Relaxed structures: P-3m1 Ta2C(10-10) on P41212 TeO2(101)

3 cells of Ta2C(10-10) on 1 of TeO2(101), with [0001] along [010]; the film is strained by −3.2% and −3.6% in the plane and +2.2% along its normal. The learned potential PET-MAD placed the film on the substrate, for up to three pairs of terminations. DFT then relaxed up to 6 Å on each side of the interface, with the rest of the substrate held and the rest of the film rigid, and the same atoms of each slab alone.

The interface (15 C, 40 O, 30 Ta and 20 Te atoms), relaxed in r2SCAN+rVV10:
105
Lattice="4.7759 0 0 0 8.9761 0 0 0 48" pbc="T T F"
O 3.868 0.232 7.348
Te 4.733 7.467 7.45
O 0.721 5.413 7.591
O 4.028 2.971 7.849
Te 2.676 1.696 8.178
O 3.372 6.709 8.528
O 1.035 8.15 8.937
Te 0.17 4.393 9.073
O 1.564 3.124 9.329
O 3.112 1.051 9.916
O 1.621 5.573 10.22
Te 2.272 7.318 10.211
Te 4.685 1.395 11.36
O 0.658 7.744 11.521
O 4.13 3.183 11.572
O 3.628 5.796 12.079
Te 2.497 4.29 12.381
O 3.543 0.507 12.584
O 1.155 1.86 13.004
Te 0.109 7.053 13.207
O 1.233 5.567 13.494
O 1.731 8.14 14.018
O 3.044 3.693 14.083
Te 2.279 0.957 14.218
Te 4.667 3.952 15.414
O 0.656 1.215 15.549
O 4.119 5.744 15.615
O 3.62 8.317 16.138
Te 2.497 6.831 16.425
O 3.543 3.049 16.628
O 1.155 4.401 17.048
Te 0.109 0.618 17.251
O 1.233 8.109 17.538
O 1.731 1.705 18.061
O 3.044 6.234 18.127
Te 2.279 3.498 18.262
Te 4.667 6.493 19.458
O 0.656 3.756 19.593
O 4.119 8.285 19.658
O 3.62 1.882 20.181
Te 2.497 0.396 20.469
O 3.543 5.59 20.672
O 1.155 6.942 21.092
Te 0.114 3.119 21.278
O 1.291 1.676 21.589
O 1.735 4.238 22.115
O 3.207 8.762 22.126
Te 2.244 6.046 22.33
O 4.198 1.963 23.675
O 0.597 6.269 23.698
Te 3.879 0.085 24.057
O 3.486 4.488 24.137
Te 2.456 2.797 24.296
O 2.134 0.691 24.46
Te 0.286 5.098 25.23
O 3.227 2.624 26.015
O 4.369 0.354 26.116
Te 2.002 7.307 26.34
O 2.531 4.515 27.389
O 0.822 2.725 27.621
Ta 3.678 2.905 27.835
Ta 3.836 8.873 27.846
Ta 3.802 5.929 28.024
Ta 1.323 1.377 29.03
Ta 1.31 4.417 28.953
Ta 1.327 7.425 29.008
C 2.6 2.903 29.812
C 2.593 5.903 29.835
C 2.623 8.874 29.836
Ta 3.858 1.392 30.72
Ta 3.821 4.391 30.76
Ta 3.836 7.397 30.752
Ta 1.415 2.907 31.691
Ta 1.423 5.891 31.696
Ta 1.419 8.888 31.723
C 2.664 1.408 32.597
C 2.657 4.394 32.601
C 2.665 7.387 32.608
Ta 3.905 2.896 33.515
Ta 3.905 5.888 33.515
Ta 3.905 8.88 33.515
Ta 1.442 1.42 34.431
Ta 1.442 4.412 34.431
Ta 1.442 7.404 34.431
C 2.672 2.907 35.347
C 2.672 5.899 35.347
C 2.672 8.891 35.347
Ta 3.915 1.408 36.251
Ta 3.915 4.4 36.251
Ta 3.915 7.392 36.251
Ta 1.466 2.906 37.163
Ta 1.466 5.898 37.163
Ta 1.466 8.89 37.163
C 2.704 1.409 38.109
C 2.704 4.401 38.109
C 2.704 7.393 38.109
Ta 3.944 2.902 39.015
Ta 3.944 5.894 39.015
Ta 3.944 8.886 39.015
Ta 1.547 1.408 39.954
Ta 1.547 4.4 39.954
Ta 1.547 7.392 39.954
C 2.708 2.903 40.652
C 2.708 5.895 40.652
C 2.708 8.887 40.652

The strained slab of P-3m1 Ta2C(10-10) alone (15 C and 30 Ta atoms), relaxed in r2SCAN+rVV10:
45
Lattice="4.7759 0 0 0 8.9761 0 0 0 25.6" pbc="T T F"
Ta 3.746 2.892 6.521
Ta 3.746 5.884 6.521
Ta 3.746 8.876 6.521
Ta 1.274 1.396 7.391
Ta 1.274 4.388 7.391
Ta 1.274 7.38 7.391
C 2.553 2.892 8.274
C 2.553 5.884 8.274
C 2.553 8.876 8.274
Ta 3.825 1.396 9.179
Ta 3.825 4.388 9.179
Ta 3.825 7.38 9.178
Ta 1.409 2.894 10.13
Ta 1.409 5.886 10.13
Ta 1.409 8.878 10.13
C 2.642 1.396 11.039
C 2.642 4.388 11.039
C 2.642 7.38 11.039
Ta 3.886 2.887 11.946
Ta 3.886 5.879 11.946
Ta 3.886 8.871 11.946
Ta 1.423 1.411 12.862
Ta 1.423 4.403 12.862
Ta 1.423 7.395 12.862
C 2.653 2.898 13.778
C 2.653 5.89 13.778
C 2.653 8.882 13.778
Ta 3.896 1.399 14.682
Ta 3.896 4.391 14.682
Ta 3.896 7.383 14.682
Ta 1.447 2.897 15.594
Ta 1.447 5.889 15.594
Ta 1.447 8.881 15.594
C 2.685 1.4 16.54
C 2.685 4.392 16.54
C 2.685 7.384 16.54
Ta 3.925 2.893 17.446
Ta 3.925 5.885 17.446
Ta 3.925 8.877 17.446
Ta 1.528 1.399 18.385
Ta 1.528 4.391 18.385
Ta 1.528 7.383 18.385
C 2.689 2.895 19.084
C 2.689 5.887 19.084
C 2.689 8.879 19.084

The interface (15 C, 40 O, 30 Ta and 20 Te atoms), relaxed in r2SCAN+rVV10:
105
Lattice="4.7759 0 0 0 8.9761 0 0 0 48" pbc="T T F"
O 3.868 0.232 7.29
Te 4.733 7.467 7.392
O 0.721 5.413 7.534
O 4.028 2.971 7.791
Te 2.676 1.696 8.121
O 3.372 6.709 8.47
O 1.035 8.15 8.879
Te 0.17 4.393 9.015
O 1.564 3.124 9.271
O 3.112 1.051 9.859
O 1.621 5.573 10.163
Te 2.272 7.318 10.153
Te 4.685 1.395 11.302
O 4.13 3.183 11.514
O 0.658 7.744 11.463
O 3.628 5.796 12.021
Te 2.497 4.29 12.323
O 3.543 0.507 12.527
O 1.155 1.86 12.946
Te 0.109 7.053 13.15
O 1.233 5.567 13.437
O 3.044 3.693 14.025
O 1.731 8.14 13.96
Te 2.279 0.957 14.16
Te 4.667 3.952 15.356
O 0.656 1.215 15.491
O 4.119 5.744 15.557
O 3.62 8.317 16.08
Te 2.497 6.831 16.367
O 3.543 3.049 16.57
O 1.155 4.401 16.99
Te 0.109 0.618 17.193
O 1.233 8.109 17.48
O 1.731 1.705 18.004
O 3.044 6.234 18.069
Te 2.279 3.498 18.204
Te 4.667 6.493 19.4
O 0.656 3.756 19.535
O 4.119 8.285 19.601
O 3.62 1.882 20.124
Te 2.497 0.396 20.411
O 3.543 5.59 20.614
O 1.155 6.942 21.034
Te 0.119 3.118 21.243
O 1.282 1.685 21.568
O 3.126 8.683 22.032
O 1.631 4.335 22.059
Te 2.345 6.059 22.191
O 4.688 7.117 23.775
Te 4.524 8.972 23.768
O 3.905 2.494 23.914
O 2.692 0.196 24.528
O 1.912 5.212 24.734
Te 2.421 2.092 24.937
Te 0.071 5.096 24.852
O 0.234 0.427 25.69
O 0.145 3.7 26.238
O 4.437 6.251 26.288
O 3.072 1.903 26.794
Te 2.184 7.91 27.239
Ta 4.508 0.358 27.577
Ta 4.218 3.228 27.969
Ta 4.109 6.231 28.206
C 0.634 1.818 28.829
C 0.55 4.774 28.957
C 0.342 7.788 29.015
Ta 1.723 0.305 29.813
Ta 1.737 3.307 29.847
Ta 1.727 6.316 29.843
Ta 4.096 1.779 30.784
Ta 4.079 4.77 30.826
Ta 4.068 7.792 30.865
C 0.574 0.308 31.691
C 0.572 3.28 31.688
C 0.549 6.282 31.717
Ta 1.811 1.796 32.588
Ta 1.795 4.792 32.617
Ta 1.79 7.787 32.615
Ta 4.16 0.307 33.562
Ta 4.16 3.299 33.562
Ta 4.16 6.291 33.562
C 0.614 1.794 34.478
C 0.614 4.786 34.478
C 0.614 7.778 34.478
Ta 1.846 0.287 35.394
Ta 1.846 3.279 35.394
Ta 1.846 6.271 35.394
Ta 4.173 1.788 36.338
Ta 4.173 4.78 36.338
Ta 4.173 7.772 36.338
C 0.623 0.291 37.253
C 0.623 3.283 37.253
C 0.623 6.275 37.253
Ta 1.892 1.785 38.083
Ta 1.892 4.777 38.083
Ta 1.892 7.769 38.083
Ta 4.251 0.288 39.135
Ta 4.251 3.28 39.135
Ta 4.251 6.272 39.135
C 0.726 1.784 40.044
C 0.726 4.776 40.044
C 0.726 7.768 40.044
Ta 1.943 0.287 40.712
Ta 1.943 3.279 40.712
Ta 1.943 6.271 40.712

The strained slab of P-3m1 Ta2C(10-10) alone (15 C and 30 Ta atoms), relaxed in r2SCAN+rVV10:
45
Lattice="4.7759 0 0 0 8.9761 0 0 0 25.6" pbc="T T F"
Ta 3.905 0.306 6.528
Ta 3.905 3.298 6.528
Ta 3.905 6.29 6.528
C 0.389 1.801 7.194
C 0.389 4.793 7.194
C 0.389 7.786 7.194
Ta 1.604 0.305 8.109
Ta 1.604 3.297 8.109
Ta 1.604 6.29 8.109
Ta 3.991 1.802 9.165
Ta 3.991 4.794 9.165
Ta 3.991 7.786 9.165
C 0.485 0.305 10.023
C 0.485 3.297 10.023
C 0.485 6.289 10.023
Ta 1.724 1.8 10.912
Ta 1.724 4.792 10.912
Ta 1.724 7.784 10.912
Ta 4.076 0.309 11.882
Ta 4.076 3.301 11.882
Ta 4.076 6.293 11.882
C 0.53 1.796 12.798
C 0.53 4.788 12.798
C 0.53 7.78 12.798
Ta 1.762 0.289 13.713
Ta 1.762 3.281 13.713
Ta 1.762 6.273 13.713
Ta 4.089 1.791 14.658
Ta 4.089 4.782 14.658
Ta 4.089 7.774 14.658
C 0.539 0.293 15.573
C 0.539 3.285 15.573
C 0.539 6.277 15.573
Ta 1.808 1.787 16.403
Ta 1.808 4.779 16.403
Ta 1.808 7.771 16.403
Ta 4.167 0.29 17.455
Ta 4.167 3.282 17.455
Ta 4.167 6.274 17.455
C 0.642 1.786 18.364
C 0.642 4.778 18.364
C 0.642 7.77 18.364
Ta 1.859 0.289 19.032
Ta 1.859 3.281 19.032
Ta 1.859 6.273 19.032
